Relaxed structures from a DFT study of the reaction MoO2Cl2 → MoOCl2* + O* (dissociative adsorption) on bare Ir(111)

They can include metastable forms and reference structures, such as a clean host or a free molecule. Learned potentials proposed many of the starting structures, and made any amorphous part.

A slab (Cl2Ir64MoO2), relaxed in r2SCAN+rVV10 with the first 32 atoms held:
69
Lattice="10.8437 0 0 -5.4218 9.3909 0 0 0 25" pbc="T T F"
Ir 0 1.565 6
Ir 2.711 1.565 6
Ir 5.422 1.565 6
Ir 8.133 1.565 6
Ir -1.355 3.913 6
Ir 1.355 3.913 6
Ir 4.066 3.913 6
Ir 6.777 3.913 6
Ir -2.711 6.261 6
Ir 0 6.261 6
Ir 2.711 6.261 6
Ir 5.422 6.261 6
Ir -4.066 8.608 6
Ir -1.355 8.608 6
Ir 1.355 8.608 6
Ir 4.066 8.608 6
Ir 1.355 0.783 8.213
Ir 4.066 0.783 8.213
Ir 6.777 0.783 8.213
Ir 9.488 0.783 8.213
Ir 0 3.13 8.213
Ir 2.711 3.13 8.213
Ir 5.422 3.13 8.213
Ir 8.133 3.13 8.213
Ir -1.356 5.478 8.213
Ir 1.355 5.478 8.213
Ir 4.066 5.478 8.213
Ir 6.777 5.478 8.213
Ir -2.711 7.826 8.213
Ir 0 7.826 8.213
Ir 2.711 7.826 8.213
Ir 5.422 7.826 8.213
Ir 2.707 0.009 10.381
Ir 5.42 0.005 10.383
Ir -1.358 2.349 10.383
Ir 1.353 2.363 10.407
Ir 4.059 2.356 10.379
Ir 6.771 2.354 10.382
Ir 0.021 4.686 10.42
Ir 2.716 4.695 10.419
Ir 5.41 4.703 10.407
Ir 8.124 4.694 10.386
Ir -1.358 7.041 10.375
Ir 1.371 7.033 10.411
Ir 4.065 7.028 10.442
Ir 6.759 7.034 10.402
Ir 2.71 9.389 10.382
Ir 5.418 9.388 10.384
Ir -0.022 1.549 12.559
Ir 2.724 1.526 12.555
Ir 5.422 1.564 12.563
Ir 8.128 1.568 12.564
Ir -1.376 3.914 12.56
Ir 1.298 3.885 12.65
Ir 4.103 3.86 12.641
Ir 6.789 3.888 12.559
Ir -2.688 6.265 12.553
Ir -0.038 6.283 12.554
Ir 2.682 6.341 12.638
Ir 5.46 6.274 12.627
Ir -4.056 8.63 12.556
Ir -1.357 8.605 12.561
Ir 1.336 8.637 12.558
Ir 4.066 8.652 12.559
O 1.442 3.781 14.724
O 2.601 6.291 14.699
Mo 3.037 4.566 14.759
Cl 5.576 6.091 14.957
Cl 3.947 3.578 16.578

A slab (Cl2Ir64MoO2), relaxed in r2SCAN+rVV10 with the first 32 atoms held:
69
Lattice="10.8437 0 0 -5.4218 9.3909 0 0 0 25" pbc="T T F"
Ir 0 1.565 6
Ir 2.711 1.565 6
Ir 5.422 1.565 6
Ir 8.133 1.565 6
Ir -1.355 3.913 6
Ir 1.355 3.913 6
Ir 4.066 3.913 6
Ir 6.777 3.913 6
Ir -2.711 6.261 6
Ir 0 6.261 6
Ir 2.711 6.261 6
Ir 5.422 6.261 6
Ir -4.066 8.608 6
Ir -1.355 8.608 6
Ir 1.355 8.608 6
Ir 4.066 8.608 6
Ir 1.355 0.783 8.213
Ir 4.066 0.783 8.213
Ir 6.777 0.783 8.213
Ir 9.488 0.783 8.213
Ir 0 3.13 8.213
Ir 2.711 3.13 8.213
Ir 5.422 3.13 8.213
Ir 8.133 3.13 8.213
Ir -1.356 5.478 8.213
Ir 1.355 5.478 8.213
Ir 4.066 5.478 8.213
Ir 6.777 5.478 8.213
Ir -2.711 7.826 8.213
Ir 0 7.826 8.213
Ir 2.711 7.826 8.213
Ir 5.422 7.826 8.213
Ir 0 0.005 10.375
Ir 8.127 0.001 10.385
Ir -1.357 2.371 10.411
Ir 1.35 2.375 10.42
Ir 4.063 2.35 10.383
Ir 6.777 2.353 10.383
Ir -2.7 4.707 10.443
Ir -0.002 4.701 10.418
Ir 2.697 4.691 10.407
Ir 5.424 4.697 10.382
Ir -4.052 7.038 10.401
Ir -1.358 7.033 10.408
Ir 1.349 7.038 10.379
Ir 4.057 7.04 10.38
Ir -2.707 9.388 10.387
Ir -0.005 9.387 10.383
Ir 0 1.522 12.554
Ir 2.722 1.549 12.56
Ir 8.116 1.535 12.559
Ir 5.42 1.562 12.564
Ir -1.411 3.849 12.638
Ir 4.09 3.902 12.558
Ir 6.739 3.892 12.558
Ir -2.741 6.287 12.626
Ir 0.027 6.318 12.642
Ir 2.739 6.292 12.554
Ir 5.4 6.259 12.556
Ir -4.082 8.624 12.553
Ir -1.34 8.63 12.559
Ir 1.358 8.609 12.563
Ir 4.071 8.608 12.561
Ir 1.409 3.877 12.65
O -1.326 3.804 14.698
O 1.427 4.059 14.725
Mo -0.052 5.045 14.761
Cl -2.638 6.485 14.956
Cl 0.347 6.324 16.582

A slab (Cl2Ir64MoO2), relaxed in r2SCAN+rVV10 with the first 32 atoms held:
69
Lattice="10.8437 0 0 -5.4218 9.3909 0 0 0 25" pbc="T T F"
Ir 0 1.565 6
Ir 2.711 1.565 6
Ir 5.422 1.565 6
Ir 8.133 1.565 6
Ir -1.355 3.913 6
Ir 1.355 3.913 6
Ir 4.066 3.913 6
Ir 6.777 3.913 6
Ir -2.711 6.261 6
Ir 0 6.261 6
Ir 2.711 6.261 6
Ir 5.422 6.261 6
Ir -4.066 8.608 6
Ir -1.355 8.608 6
Ir 1.355 8.608 6
Ir 4.066 8.608 6
Ir 1.355 0.783 8.213
Ir 4.066 0.783 8.213
Ir 6.777 0.783 8.213
Ir 9.488 0.783 8.213
Ir 0 3.13 8.213
Ir 2.711 3.13 8.213
Ir 5.422 3.13 8.213
Ir 8.133 3.13 8.213
Ir -1.356 5.478 8.213
Ir 1.355 5.478 8.213
Ir 4.066 5.478 8.213
Ir 6.777 5.478 8.213
Ir -2.711 7.826 8.213
Ir 0 7.826 8.213
Ir 2.711 7.826 8.213
Ir 5.422 7.826 8.213
Ir -0.002 0.021 10.408
Ir 2.706 0.003 10.382
Ir 5.423 0.004 10.382
Ir 8.134 0.02 10.414
Ir 4.063 2.35 10.382
Ir 6.789 2.344 10.405
Ir 1.339 2.357 10.426
Ir 9.483 2.352 10.441
Ir -0.006 4.691 10.399
Ir 2.687 4.685 10.411
Ir 5.425 4.693 10.385
Ir 8.129 4.693 10.377
Ir -4.065 7.043 10.385
Ir -1.356 7.041 10.38
Ir 1.351 7.043 10.389
Ir 4.064 7.05 10.38
Ir 0.033 1.489 12.638
Ir 2.75 1.547 12.558
Ir 5.399 1.562 12.554
Ir 8.091 1.552 12.634
Ir 4.085 3.911 12.559
Ir 6.77 3.941 12.555
Ir 1.407 3.951 12.639
Ir -2.71 6.258 12.562
Ir -0.007 6.302 12.559
Ir 2.732 6.277 12.557
Ir 5.424 6.258 12.563
Ir -4.048 8.585 12.557
Ir -1.358 8.611 12.562
Ir 1.345 8.591 12.559
Ir 4.073 8.571 12.556
Ir -1.384 3.963 12.653
O 0.087 1.562 14.7
O 1.175 4.086 14.718
Mo -0.398 3.272 14.794
Cl 7.966 1.75 14.967
Cl -1.294 4.23 16.636

A slab (Cl2Ir64MoO2), relaxed in r2SCAN+rVV10 with the first 32 atoms held:
69
Lattice="10.8437 0 0 -5.4218 9.3909 0 0 0 25" pbc="T T F"
Ir 0 1.565 6
Ir 2.711 1.565 6
Ir 5.422 1.565 6
Ir 8.133 1.565 6
Ir -1.356 3.913 6
Ir 1.356 3.913 6
Ir 4.066 3.913 6
Ir 6.777 3.913 6
Ir -2.711 6.261 6
Ir 0 6.261 6
Ir 2.711 6.261 6
Ir 5.422 6.261 6
Ir -4.066 8.608 6
Ir -1.356 8.608 6
Ir 1.356 8.608 6
Ir 4.066 8.608 6
Ir 1.356 0.783 8.214
Ir 4.066 0.783 8.214
Ir 6.777 0.783 8.214
Ir 9.488 0.783 8.214
Ir 0 3.13 8.214
Ir 2.711 3.13 8.214
Ir 5.422 3.13 8.214
Ir 8.133 3.13 8.214
Ir -1.356 5.478 8.214
Ir 1.356 5.478 8.214
Ir 4.066 5.478 8.214
Ir 6.777 5.478 8.214
Ir -2.711 7.826 8.214
Ir 0 7.826 8.214
Ir 2.711 7.826 8.214
Ir 5.422 7.826 8.214
Ir -0.002 0.01 10.38
Ir 8.129 0.004 10.385
Ir 4.062 2.349 10.384
Ir -1.354 2.356 10.379
Ir 1.352 2.362 10.407
Ir 6.778 2.354 10.384
Ir -2.703 4.703 10.408
Ir -0.006 4.695 10.418
Ir 2.685 4.686 10.42
Ir 5.426 4.694 10.387
Ir -4.055 7.034 10.402
Ir -1.36 7.028 10.443
Ir 1.334 7.033 10.411
Ir 4.063 7.041 10.375
Ir -2.712 9.388 10.382
Ir -0.004 9.389 10.383
Ir -0.013 1.526 12.555
Ir 2.732 1.55 12.559
Ir 5.424 1.568 12.565
Ir 8.134 1.563 12.564
Ir -1.391 3.861 12.643
Ir 4.086 3.911 12.561
Ir 6.766 3.889 12.56
Ir -2.749 6.273 12.626
Ir 0.028 6.341 12.638
Ir 2.748 6.282 12.554
Ir 5.4 6.267 12.553
Ir -4.076 8.628 12.556
Ir 1.373 8.638 12.559
Ir 4.069 8.605 12.561
Ir -1.356 8.652 12.559
Ir 1.413 3.884 12.65
O 1.261 3.777 14.726
O 0.109 6.29 14.698
Mo -0.332 4.566 14.762
Cl -2.869 6.085 14.957
Cl -1.238 3.584 16.586

A slab (Cl2Ir64MoO2), relaxed in r2SCAN+rVV10 with the first 32 atoms held:
69
Lattice="10.8437 0 0 -5.4218 9.3909 0 0 0 25" pbc="T T F"
Ir 0 1.565 6
Ir 2.711 1.565 6
Ir 5.422 1.565 6
Ir 8.133 1.565 6
Ir -1.355 3.913 6
Ir 1.355 3.913 6
Ir 4.066 3.913 6
Ir 6.777 3.913 6
Ir -2.711 6.261 6
Ir 0 6.261 6
Ir 2.711 6.261 6
Ir 5.422 6.261 6
Ir -4.066 8.608 6
Ir -1.355 8.608 6
Ir 1.355 8.608 6
Ir 4.066 8.608 6
Ir 1.355 0.783 8.213
Ir 4.066 0.783 8.213
Ir 6.777 0.783 8.213
Ir 9.488 0.783 8.213
Ir 0 3.13 8.213
Ir 2.711 3.13 8.213
Ir 5.422 3.13 8.213
Ir 8.133 3.13 8.213
Ir -1.356 5.478 8.213
Ir 1.355 5.478 8.213
Ir 4.066 5.478 8.213
Ir 6.777 5.478 8.213
Ir -2.711 7.826 8.213
Ir 0 7.826 8.213
Ir 2.711 7.826 8.213
Ir 5.422 7.826 8.213
Ir 2.711 0.005 10.371
Ir 6.759 2.338 10.399
Ir -1.351 2.352 10.379
Ir 1.373 2.352 10.425
Ir 4.059 2.364 10.411
Ir -2.709 4.695 10.379
Ir 0.005 4.696 10.4
Ir 2.697 4.695 10.433
Ir 5.407 4.693 10.401
Ir 1.36 7.034 10.39
Ir 4.059 7.034 10.379
Ir 6.767 7.044 10.376
Ir -1.349 7.063 10.401
Ir 0.003 9.386 10.378
Ir 2.707 9.385 10.382
Ir 5.418 9.387 10.382
Ir -0.007 1.543 12.549
Ir 2.693 1.531 12.611
Ir 5.461 1.565 12.628
Ir 8.127 1.56 12.558
Ir -1.389 3.908 12.551
Ir 4.124 3.907 12.627
Ir 6.802 3.899 12.552
Ir -2.71 6.268 12.559
Ir -0.031 6.293 12.56
Ir 5.459 6.277 12.552
Ir -4.106 8.58 12.563
Ir -1.357 8.58 12.638
Ir 1.4 8.592 12.569
Ir 4.066 8.617 12.563
Ir 1.294 3.88 12.705
Ir 2.719 6.321 12.691
O 4.074 0.777 13.91
Mo 2.681 5.104 14.72
O 4.132 4.135 14.759
Cl 0.847 3.725 15.154
Cl 2.471 6.572 16.425

A slab (Cl2Ir64MoO2), relaxed in r2SCAN+rVV10 with the first 32 atoms held:
69
Lattice="10.8437 0 0 -5.4218 9.3909 0 0 0 25" pbc="T T F"
Ir 0 1.565 6
Ir 2.711 1.565 6
Ir 5.422 1.565 6
Ir 8.133 1.565 6
Ir -1.355 3.913 6
Ir 1.355 3.913 6
Ir 4.066 3.913 6
Ir 6.777 3.913 6
Ir -2.711 6.261 6
Ir 0 6.261 6
Ir 2.711 6.261 6
Ir 5.422 6.261 6
Ir -4.066 8.608 6
Ir -1.355 8.608 6
Ir 1.355 8.608 6
Ir 4.066 8.608 6
Ir 1.355 0.783 8.213
Ir 4.066 0.783 8.213
Ir 6.777 0.783 8.213
Ir 9.488 0.783 8.213
Ir 0 3.13 8.213
Ir 2.711 3.13 8.213
Ir 5.422 3.13 8.213
Ir 8.133 3.13 8.213
Ir -1.356 5.478 8.213
Ir 1.355 5.478 8.213
Ir 4.066 5.478 8.213
Ir 6.777 5.478 8.213
Ir -2.711 7.826 8.213
Ir 0 7.826 8.213
Ir 2.711 7.826 8.213
Ir 5.422 7.826 8.213
Ir 0.002 0.006 10.383
Ir 2.708 0.009 10.371
Ir 1.375 2.349 10.4
Ir 6.76 2.341 10.399
Ir -1.352 2.355 10.382
Ir 4.062 2.352 10.39
Ir -2.707 4.693 10.385
Ir 0.008 4.696 10.387
Ir 2.704 4.706 10.432
Ir 5.394 4.689 10.421
Ir 1.36 7.037 10.401
Ir 4.056 7.035 10.401
Ir 6.772 7.043 10.379
Ir -1.353 7.058 10.4
Ir -0.002 9.389 10.371
Ir 2.71 9.387 10.38
Ir 2.679 1.526 12.608
Ir 0 1.565 12.558
Ir 5.47 1.564 12.626
Ir 8.131 1.569 12.558
Ir -1.361 3.911 12.567
Ir 4.133 3.922 12.634
Ir 6.797 3.905 12.558
Ir -2.707 6.273 12.561
Ir -0.04 6.277 12.562
Ir 5.463 6.267 12.558
Ir -4.108 8.579 12.563
Ir -1.355 8.581 12.636
Ir 1.389 8.616 12.551
Ir 4.075 8.636 12.554
Ir 1.298 3.877 12.668
Ir 2.713 6.319 12.72
O 4.076 0.779 13.899
Mo 2.33 4.5 14.714
O 3.891 3.725 14.756
Cl 2.644 6.767 15.176
Cl 0.937 3.95 16.406

A slab (Cl2Ir64MoO2), relaxed in r2SCAN+rVV10 with the first 32 atoms held:
69
Lattice="10.8437 0 0 -5.4218 9.3909 0 0 0 25" pbc="T T F"
Ir 0 1.565 6
Ir 2.711 1.565 6
Ir 5.422 1.565 6
Ir 8.133 1.565 6
Ir -1.355 3.913 6
Ir 1.355 3.913 6
Ir 4.066 3.913 6
Ir 6.777 3.913 6
Ir -2.711 6.261 6
Ir 0 6.261 6
Ir 2.711 6.261 6
Ir 5.422 6.261 6
Ir -4.066 8.608 6
Ir -1.355 8.608 6
Ir 1.355 8.608 6
Ir 4.066 8.608 6
Ir 1.355 0.783 8.213
Ir 4.066 0.783 8.213
Ir 6.777 0.783 8.213
Ir 9.488 0.783 8.213
Ir 0 3.13 8.213
Ir 2.711 3.13 8.213
Ir 5.422 3.13 8.213
Ir 8.133 3.13 8.213
Ir -1.356 5.478 8.213
Ir 1.355 5.478 8.213
Ir 4.066 5.478 8.213
Ir 6.777 5.478 8.213
Ir -2.711 7.826 8.213
Ir 0 7.826 8.213
Ir 2.711 7.826 8.213
Ir 5.422 7.826 8.213
Ir -0.001 0.002 10.389
Ir 2.715 0.003 10.374
Ir 1.375 2.337 10.39
Ir 6.758 2.34 10.4
Ir -1.356 2.353 10.379
Ir 4.061 2.361 10.406
Ir -2.708 4.695 10.386
Ir 0.007 4.701 10.403
Ir 2.707 4.697 10.408
Ir 5.4 4.688 10.416
Ir 1.356 7.03 10.419
Ir 4.068 7.043 10.368
Ir 6.77 7.042 10.381
Ir -1.339 7.052 10.43
Ir 0.004 9.382 10.384
Ir 2.706 9.385 10.381
Ir 0.012 1.573 12.558
Ir 2.674 1.551 12.618
Ir 5.455 1.577 12.633
Ir 8.122 1.563 12.558
Ir -1.386 3.888 12.556
Ir 1.288 3.858 12.624
Ir 4.085 3.921 12.642
Ir 6.787 3.902 12.558
Ir -2.726 6.272 12.555
Ir -0.035 6.251 12.643
Ir 5.451 6.277 12.554
Ir -4.109 8.585 12.564
Ir -1.368 8.598 12.629
Ir 1.397 8.619 12.567
Ir 4.073 8.63 12.564
Ir 2.748 6.36 12.673
O 4.061 0.795 13.902
Mo 2.424 5.099 14.624
O 3.777 3.957 14.711
Cl 0.029 5.894 15.024
Cl 2.762 6.216 16.593

A slab (Cl2Ir64MoO2), relaxed in r2SCAN+rVV10 with the first 32 atoms held:
69
Lattice="10.8437 0 0 -5.4218 9.3909 0 0 0 25" pbc="T T F"
Ir 0 1.565 6
Ir 2.711 1.565 6
Ir 5.422 1.565 6
Ir 8.133 1.565 6
Ir -1.356 3.913 6
Ir 1.356 3.913 6
Ir 4.066 3.913 6
Ir 6.777 3.913 6
Ir -2.711 6.261 6
Ir 0 6.261 6
Ir 2.711 6.261 6
Ir 5.422 6.261 6
Ir -4.066 8.608 6
Ir -1.356 8.608 6
Ir 1.356 8.608 6
Ir 4.066 8.608 6
Ir 1.356 0.783 8.214
Ir 4.066 0.783 8.214
Ir 6.777 0.783 8.214
Ir 9.488 0.783 8.214
Ir 0 3.13 8.214
Ir 2.711 3.13 8.214
Ir 5.422 3.13 8.214
Ir 8.133 3.13 8.214
Ir -1.356 5.478 8.214
Ir 1.356 5.478 8.214
Ir 4.066 5.478 8.214
Ir 6.777 5.478 8.214
Ir -2.711 7.826 8.214
Ir 0 7.826 8.214
Ir 2.711 7.826 8.214
Ir 5.422 7.826 8.214
Ir -0.001 0.001 10.385
Ir 2.715 0.017 10.403
Ir 4.064 2.349 10.376
Ir 6.777 2.349 10.383
Ir -1.352 2.356 10.39
Ir 1.354 2.353 10.376
Ir -2.706 4.7 10.383
Ir 0.022 4.697 10.415
Ir 2.709 4.703 10.399
Ir 5.401 4.691 10.403
Ir -4.061 7.04 10.388
Ir -1.353 7.044 10.381
Ir 1.367 7.033 10.422
Ir 4.059 7.045 10.396
Ir 0.003 9.387 10.388
Ir 2.706 9.383 10.386
Ir 5.438 6.254 12.549
Ir -0.04 1.538 12.565
Ir 2.713 1.532 12.636
Ir 5.468 1.545 12.56
Ir 8.135 1.574 12.567
Ir -1.362 3.901 12.563
Ir 1.341 3.884 12.629
Ir 4.112 3.906 12.624
Ir 6.778 3.912 12.56
Ir -2.714 6.26 12.562
Ir -4.061 8.617 12.563
Ir -1.372 8.622 12.555
Ir 1.363 8.643 12.573
Ir 4.083 8.627 12.558
Ir -0.042 6.256 12.659
Ir 2.722 6.298 12.748
O 2.736 3.105 13.911
Mo 0.88 6.398 14.872
Cl 3.191 6.144 15.145
O 0.482 7.904 15.48
Cl -0.014 4.744 16.115
